Relaxed crystal structures

K5Sc3F14 (P4/mnc), relaxed in r2SCAN:
{"group": "P4/mnc", "cell": {"a": 7.787, "c": 11.881}, "sites": [["K", "2a", 0, 0, 0], ["K", "8g", 0.2157, 0.7157, 0.25], ["Sc", "2b", 0, 0, 0.5], ["Sc", "4c", 0, 0.5, 0], ["F", "4e", 0, 0, 0.3315], ["F", "8h", 0.252, 0.5784, 0], ["F", "16i", 0.0453, 0.3211, 0.117]]}
